Relaxed structures: Pm-3m ScPt3(110) on Pnnm RuSb2(110)

4 cells of ScPt3(110) on 3 of RuSb2(110), with [1-1-2] along [1-11]; the film is strained by −1.3% and −2.3% in the plane and +1.9% along its normal. The learned potential PET-MAD placed the film on the substrate, for up to three pairs of terminations. DFT then relaxed up to 6 Å on each side of the interface, with the rest of the substrate held and the rest of the film rigid, and the same atoms of each slab alone.

The interface (60 Pt, 30 Ru, 60 Sb and 20 Sc atoms), relaxed in r2SCAN+rVV10:
170
Lattice="3.2012 8.9645 0 -9.6037 0 0 0 0 50.4" pbc="T T F"
Sb -6.402 3.891 7.532
Sb -3.2 3.891 7.532
Sb 0.001 3.891 7.532
Sb -4.799 8.887 8.475
Sb -1.598 8.887 8.475
Sb 1.603 8.887 8.475
Ru -8.003 2.451 9.161
Ru -4.802 2.451 9.161
Ru -1.601 2.451 9.161
Ru -6.402 6.933 9.248
Ru -3.201 6.933 9.248
Ru 0 6.933 9.248
Sb -4.798 4.994 10.058
Sb -1.597 4.994 10.058
Sb 1.604 4.994 10.058
Sb -6.401 1.89 11.222
Sb -3.199 1.89 11.222
Sb 0.002 1.89 11.222
Sb -6.402 8.002 11.62
Sb -3.201 8.002 11.62
Sb 0 8.002 11.62
Sb -4.802 4.89 12.888
Sb -1.601 4.89 12.888
Sb 1.601 4.89 12.888
Ru -6.403 2.922 13.673
Ru -3.201 2.922 13.673
Ru 0 2.922 13.673
Ru -4.802 7.405 13.673
Ru -1.601 7.405 13.673
Ru 1.601 7.405 13.673
Sb -8.003 0.955 14.459
Sb -4.802 0.955 14.459
Sb -1.601 0.955 14.459
Sb -6.402 6.853 15.719
Sb -3.201 6.853 15.719
Sb 0 6.853 15.719
Sb -6.403 3.994 16.08
Sb -3.201 3.994 16.08
Sb 0 3.994 16.08
Sb -8.003 0.928 17.34
Sb -4.802 0.928 17.34
Sb -1.601 0.928 17.34
Ru -8.003 3.442 18.125
Ru -4.802 3.442 18.125
Ru -1.601 3.442 18.125
Ru -6.403 7.925 18.125
Ru -3.201 7.925 18.125
Ru 0 7.925 18.125
Sb -4.802 5.957 18.911
Sb -1.601 5.957 18.911
Sb 1.601 5.957 18.911
Sb -6.403 2.891 20.171
Sb -3.201 2.891 20.171
Sb 0 2.891 20.171
Sb -6.403 0.032 20.532
Sb -3.201 0.032 20.532
Sb 0 0.032 20.532
Sb -4.802 5.93 21.792
Sb -1.601 5.93 21.792
Sb 1.601 5.93 21.792
Ru -6.403 3.962 22.577
Ru -3.201 3.962 22.577
Ru 0 3.962 22.577
Ru -4.802 8.445 22.577
Ru -1.601 8.445 22.577
Ru 1.601 8.445 22.577
Sb -8.003 1.994 23.363
Sb -4.802 1.994 23.363
Sb -1.601 1.994 23.363
Sb 0.014 7.78 24.548
Sb -3.194 7.922 24.649
Sb -6.421 7.913 24.682
Sb -3.19 5.064 24.971
Sb 0.023 4.946 25.066
Sb -6.448 5.035 25.075
Sb -1.659 1.922 26.144
Sb -4.78 1.991 26.151
Sb -7.991 1.905 26.287
Ru -0.003 8.908 26.83
Ru -6.325 0.011 27.032
Ru -1.631 4.478 26.99
Ru -4.769 4.58 26.956
Ru -0.06 0.025 27.077
Ru -8.019 4.393 27.195
Sb -1.568 6.953 27.759
Sb -4.742 7.057 27.89
Sb 1.587 6.95 28.021
Sb -0.463 3.08 28.764
Sb -5.944 3.509 28.841
Sb -3.7 0.996 29.027
Pt -6.169 1.132 30.04
Pt -4.562 5.501 30.019
Pt 0.085 5.595 29.957
Pt -6.309 7.816 29.984
Pt -2.964 3.342 30.121
Pt -1.332 1.059 30.207
Pt -1.464 7.79 30.243
Pt -7.988 3.285 30.258
Sc -7.056 5.598 31.453
Pt -2.231 5.554 31.549
Sc -3.864 7.792 31.479
Pt -8.589 1.022 31.561
Pt -5.437 3.336 31.604
Pt 0.958 7.798 31.557
Sc -0.692 3.314 31.734
Sc -3.837 1.091 31.804
Pt -4.642 5.577 32.93
Pt -6.236 7.787 32.942
Pt -6.258 1.066 32.994
Pt -1.421 1.052 33.033
Pt -7.838 3.324 33.009
Pt -3.053 3.341 33.032
Pt 0.168 5.574 32.977
Pt -1.457 7.783 33.024
Sc -8.633 1.069 34.415
Sc -5.452 3.329 34.435
Pt -7.035 5.569 34.406
Sc -2.242 5.563 34.415
Pt -3.856 7.792 34.41
Sc 0.965 7.789 34.413
Pt -3.849 1.075 34.48
Pt -0.633 3.322 34.453
Pt -6.242 1.075 35.844
Pt -1.44 1.075 35.844
Pt -7.842 3.317 35.844
Pt -3.041 3.317 35.844
Pt -4.641 5.558 35.844
Pt 0.161 5.558 35.844
Pt -6.242 7.799 35.844
Pt -1.44 7.799 35.844
Pt -8.643 1.075 37.276
Sc -3.841 1.075 37.276
Pt -5.442 3.317 37.276
Sc -0.64 3.317 37.276
Sc -7.042 5.558 37.276
Pt -2.24 5.558 37.276
Sc -3.841 7.799 37.276
Pt 0.961 7.799 37.276
Pt -6.241 1.073 38.689
Pt -1.442 1.08 38.688
Pt -7.845 3.321 38.688
Pt -3.04 3.314 38.689
Pt -4.644 5.562 38.688
Pt 0.161 5.556 38.689
Pt -6.241 7.797 38.689
Pt -1.442 7.804 38.688
Sc -8.645 1.076 40.093
Pt -3.841 1.078 40.149
Sc -5.444 3.317 40.093
Pt -0.64 3.32 40.149
Pt -7.043 5.561 40.149
Sc -2.242 5.558 40.093
Pt -3.841 7.802 40.149
Sc 0.959 7.799 40.093
Pt -6.235 1.062 41.618
Pt -1.45 1.092 41.618
Pt -7.852 3.333 41.618
Pt -3.034 3.304 41.618
Pt 0.167 5.545 41.618
Pt -4.651 5.574 41.618
Pt -6.235 7.786 41.618
Pt -1.45 7.815 41.618
Pt -8.641 1.077 42.8
Pt -5.44 3.318 42.8
Pt -2.239 5.559 42.8
Pt 0.962 7.8 42.8
Sc -3.844 1.077 42.883
Sc -0.643 3.318 42.883
Sc -7.045 5.559 42.883
Sc -3.844 7.8 42.883

The strained slab of Pm-3m ScPt3(110) alone (60 Pt and 20 Sc atoms), relaxed in r2SCAN+rVV10:
80
Lattice="3.2012 8.9645 0 -9.6037 0 0 0 0 25.92" pbc="T T F"
Pt -6.225 1.101 6.641
Pt -1.438 1.123 6.641
Pt -3.023 3.342 6.641
Pt -7.84 3.365 6.641
Pt -4.639 5.606 6.641
Pt 0.178 5.583 6.641
Pt -6.225 7.824 6.641
Pt -1.438 7.847 6.641
Sc -3.831 1.112 7.907
Sc -0.63 3.353 7.907
Sc -7.032 5.594 7.907
Sc -3.831 7.835 7.907
Pt -8.633 1.112 7.991
Pt -5.432 3.353 7.991
Pt -2.23 5.594 7.991
Pt 0.971 7.835 7.991
Pt -6.232 1.114 9.409
Pt -1.429 1.109 9.409
Pt -7.831 3.35 9.409
Pt -3.031 3.355 9.409
Pt -4.63 5.591 9.409
Pt 0.17 5.596 9.409
Pt -6.232 7.837 9.409
Pt -1.429 7.832 9.409
Sc -8.632 1.111 10.822
Pt -3.83 1.111 10.815
Sc -5.431 3.352 10.822
Pt -0.629 3.352 10.815
Pt -7.032 5.593 10.815
Sc -2.23 5.593 10.822
Pt -3.83 7.834 10.815
Sc 0.971 7.835 10.822
Pt -6.231 1.111 12.229
Pt -1.429 1.111 12.229
Pt -7.832 3.352 12.229
Pt -3.03 3.352 12.229
Pt -4.63 5.593 12.229
Pt 0.171 5.593 12.229
Pt -6.231 7.834 12.229
Pt -1.429 7.834 12.229
Pt -8.632 1.111 13.661
Sc -3.83 1.111 13.661
Pt -5.431 3.352 13.661
Sc -0.629 3.352 13.661
Sc -7.031 5.593 13.661
Pt -2.229 5.593 13.661
Sc -3.83 7.834 13.661
Pt 0.972 7.834 13.661
Pt -6.231 1.108 15.074
Pt -1.432 1.115 15.072
Pt -3.029 3.349 15.074
Pt -7.834 3.356 15.072
Pt -4.633 5.598 15.072
Pt 0.172 5.591 15.074
Pt -6.231 7.832 15.074
Pt -1.432 7.839 15.072
Sc -8.634 1.111 16.478
Pt -3.831 1.113 16.533
Sc -5.433 3.352 16.478
Pt -0.629 3.355 16.533
Pt -7.032 5.596 16.533
Sc -2.232 5.593 16.478
Pt -3.831 7.837 16.533
Sc 0.97 7.834 16.478
Pt -6.224 1.097 18.002
Pt -1.439 1.127 18.003
Pt -3.023 3.339 18.002
Pt -7.842 3.368 18.003
Pt -4.64 5.609 18.003
Pt 0.178 5.58 18.002
Pt -6.224 7.821 18.002
Pt -1.439 7.851 18.003
Pt -8.631 1.112 19.184
Pt -5.429 3.353 19.184
Pt -2.228 5.594 19.184
Pt 0.973 7.835 19.184
Sc -3.833 1.112 19.267
Sc -0.632 3.353 19.267
Sc -7.034 5.594 19.267
Sc -3.833 7.835 19.267

The interface (60 Pt, 30 Ru, 60 Sb and 20 Sc atoms), relaxed in r2SCAN+rVV10:
170
Lattice="3.2012 8.9645 0 -9.6037 0 0 0 0 50.4" pbc="T T F"
Sb -6.402 3.891 7.516
Sb -3.2 3.891 7.516
Sb 0.001 3.891 7.516
Sb -4.799 8.887 8.46
Sb -1.598 8.887 8.46
Sb 1.603 8.887 8.46
Ru -8.003 2.451 9.145
Ru -4.802 2.451 9.145
Ru -1.601 2.451 9.145
Ru -6.402 6.933 9.232
Ru -3.201 6.933 9.232
Ru 0 6.933 9.232
Sb -4.798 4.994 10.042
Sb -1.597 4.994 10.042
Sb 1.604 4.994 10.042
Sb -6.401 1.89 11.207
Sb -3.199 1.89 11.207
Sb 0.002 1.89 11.207
Sb -6.402 8.002 11.604
Sb -3.201 8.002 11.604
Sb 0 8.002 11.604
Sb -4.802 4.89 12.873
Sb -1.601 4.89 12.873
Sb 1.601 4.89 12.873
Ru -6.403 2.922 13.658
Ru -3.201 2.922 13.658
Ru 0 2.922 13.658
Ru -4.802 7.405 13.658
Ru -1.601 7.405 13.658
Ru 1.601 7.405 13.658
Sb -8.003 0.955 14.443
Sb -4.802 0.955 14.443
Sb -1.601 0.955 14.443
Sb -6.402 6.853 15.704
Sb -3.201 6.853 15.704
Sb 0 6.853 15.704
Sb -6.403 3.994 16.064
Sb -3.201 3.994 16.064
Sb 0 3.994 16.064
Sb -8.003 0.928 17.324
Sb -4.802 0.928 17.324
Sb -1.601 0.928 17.324
Ru -8.003 3.442 18.11
Ru -4.802 3.442 18.11
Ru -1.601 3.442 18.11
Ru -6.403 7.925 18.11
Ru -3.201 7.925 18.11
Ru 0 7.925 18.11
Sb -4.802 5.957 18.895
Sb -1.601 5.957 18.895
Sb 1.601 5.957 18.895
Sb -6.403 2.891 20.156
Sb -3.201 2.891 20.156
Sb 0 2.891 20.156
Sb -6.403 0.032 20.516
Sb -3.201 0.032 20.516
Sb 0 0.032 20.516
Sb -4.802 5.93 21.776
Sb -1.601 5.93 21.776
Sb 1.601 5.93 21.776
Ru -6.403 3.962 22.562
Ru -3.201 3.962 22.562
Ru 0 3.962 22.562
Ru -4.802 8.445 22.562
Ru -1.601 8.445 22.562
Ru 1.601 8.445 22.562
Sb -8.003 1.994 23.347
Sb -4.802 1.994 23.347
Sb -1.601 1.994 23.347
Sb -0.009 7.799 24.557
Sb -3.196 7.885 24.626
Sb -6.406 7.908 24.651
Sb -0.025 4.946 25.03
Sb -6.412 5.041 25.029
Sb -3.17 5.019 25.02
Sb -1.718 1.894 26.093
Sb -7.946 1.925 26.232
Sb -4.816 2.031 26.16
Ru -0.071 8.92 26.863
Ru -8.003 4.441 27.012
Ru -4.771 4.565 27.021
Ru -3.101 8.931 27.044
Ru -0.034 0.097 27.084
Ru -1.614 4.342 27.077
Sb -1.65 6.861 27.747
Sb 1.486 6.962 27.756
Sb -4.826 7.07 27.877
Sb -0.474 2.474 28.685
Sb -6.258 3.793 28.955
Sb -4.3 0.973 29.061
Sc -3.159 3.922 29.636
Sc -0.297 5.729 30.207
Pt -5.16 5.811 30.177
Pt -2.124 7.854 30.189
Sc 2.726 8.071 30.202
Sc -7.008 1.103 30.276
Pt 1.202 3.481 30.311
Pt -2.091 1.333 30.385
Pt -2.806 5.706 31.622
Pt 2.011 5.779 31.62
Pt 0.361 7.976 31.626
Pt -4.506 1.23 31.732
Pt 0.333 1.247 31.713
Pt -5.957 3.501 31.659
Pt -1.21 3.554 31.654
Pt -4.471 7.957 31.672
Pt -6.872 1.257 33.086
Pt -3.608 3.493 33.068
Sc 1.2 3.521 33.121
Sc -5.226 5.732 33.117
Pt -0.415 5.743 33.078
Sc -2.05 7.962 33.107
Pt 2.742 7.983 33.099
Sc -2.052 1.261 33.168
Pt -4.453 1.254 34.533
Pt -6.028 3.5 34.52
Pt -1.233 3.505 34.538
Pt -2.836 5.731 34.53
Pt 1.964 5.746 34.543
Pt -4.448 7.98 34.544
Pt 0.353 7.968 34.544
Pt 0.363 1.26 34.557
Sc -6.841 1.256 35.956
Pt -2.039 1.256 35.956
Sc -3.64 3.497 35.956
Pt 1.162 3.497 35.956
Pt -5.24 5.738 35.956
Sc -0.439 5.738 35.956
Pt -2.039 7.979 35.956
Sc 2.763 7.979 35.956
Pt -4.44 1.256 37.387
Pt 0.362 1.256 37.387
Pt -6.041 3.497 37.387
Pt -1.239 3.497 37.387
Pt -2.84 5.738 37.387
Pt 1.962 5.738 37.387
Pt -4.44 7.979 37.387
Pt 0.362 7.979 37.387
Pt -6.841 1.257 38.795
Sc -2.039 1.254 38.786
Pt -3.639 3.498 38.795
Sc 1.162 3.496 38.786
Sc -5.24 5.737 38.786
Pt -0.438 5.739 38.795
Sc -2.039 7.978 38.786
Pt 2.763 7.98 38.795
Pt -4.439 1.255 40.188
Pt 0.362 1.26 40.187
Pt -6.04 3.501 40.187
Pt -1.238 3.496 40.188
Pt -2.839 5.742 40.187
Pt 1.963 5.737 40.188
Pt -4.44 7.978 40.188
Pt 0.362 7.983 40.187
Pt -2.038 1.26 41.609
Pt 1.164 3.501 41.609
Pt -5.239 5.742 41.609
Pt -2.038 7.984 41.609
Sc -6.843 1.258 41.677
Sc -3.642 3.5 41.677
Sc -0.441 5.741 41.677
Sc 2.761 7.982 41.677
Pt 0.37 1.246 42.965
Pt -4.452 1.276 42.963
Pt -6.033 3.487 42.965
Pt -1.251 3.517 42.963
Pt -2.832 5.728 42.965
Pt 1.95 5.758 42.963
Pt -4.452 7.999 42.963
Pt 0.37 7.969 42.965

The strained slab of Pm-3m ScPt3(110) alone (60 Pt and 20 Sc atoms), relaxed in r2SCAN+rVV10:
80
Lattice="3.2012 8.9645 0 -9.6037 0 0 0 0 25.92" pbc="T T F"
Sc -6.86 1.275 6.653
Pt -2.057 1.275 6.709
Sc -3.658 3.516 6.653
Pt 1.144 3.516 6.709
Pt -5.258 5.757 6.709
Sc -0.457 5.758 6.653
Pt -2.057 7.998 6.709
Sc 2.744 7.999 6.653
Pt -4.464 1.287 7.891
Pt 0.35 1.263 7.891
Pt -6.053 3.504 7.891
Pt -1.263 3.528 7.891
Pt -2.852 5.745 7.891
Pt 1.938 5.769 7.891
Pt -4.464 8.01 7.891
Pt 0.35 7.987 7.891
Pt -6.859 1.275 9.392
Sc -2.058 1.275 9.432
Pt -3.658 3.516 9.392
Sc 1.144 3.516 9.432
Sc -5.259 5.757 9.432
Pt -0.457 5.757 9.392
Sc -2.057 7.998 9.432
Pt 2.744 7.998 9.392
Pt -4.46 1.277 10.831
Pt 0.346 1.272 10.831
Pt -6.057 3.514 10.831
Pt -1.259 3.518 10.831
Pt -2.856 5.755 10.831
Pt 1.943 5.759 10.831
Pt -4.46 8 10.831
Pt 0.346 7.996 10.831
Sc -6.859 1.274 12.258
Pt -2.057 1.274 12.258
Sc -3.657 3.515 12.258
Pt 1.144 3.515 12.258
Pt -5.258 5.756 12.258
Sc -0.456 5.756 12.258
Pt -2.057 7.997 12.258
Sc 2.745 7.997 12.258
Pt -4.458 1.274 13.69
Pt 0.344 1.274 13.69
Pt -6.058 3.515 13.69
Pt -1.257 3.515 13.69
Pt -2.857 5.756 13.69
Pt 1.945 5.756 13.69
Pt -4.458 7.997 13.69
Pt 0.344 7.997 13.69
Pt -6.858 1.275 15.098
Sc -2.057 1.273 15.089
Pt -3.657 3.516 15.098
Sc 1.145 3.514 15.089
Sc -5.258 5.755 15.089
Pt -0.456 5.758 15.098
Sc -2.057 7.996 15.089
Pt 2.745 7.999 15.098
Pt -4.457 1.274 16.491
Pt 0.344 1.278 16.49
Pt -6.058 3.519 16.49
Pt -1.256 3.515 16.491
Pt -2.857 5.761 16.49
Pt 1.945 5.756 16.491
Pt -4.457 7.997 16.491
Pt 0.344 8.002 16.49
Pt -2.055 1.278 17.912
Pt 1.146 3.52 17.912
Pt -5.256 5.761 17.912
Pt -2.055 8.002 17.912
Sc -6.861 1.277 17.98
Sc -3.659 3.518 17.98
Sc -0.458 5.759 17.98
Sc 2.743 8 17.98
Pt -4.47 1.294 19.266
Pt 0.352 1.264 19.267
Pt -6.05 3.506 19.267
Pt -1.269 3.535 19.266
Pt -2.849 5.747 19.267
Pt 1.933 5.777 19.266
Pt -4.47 8.018 19.266
Pt 0.352 7.988 19.267
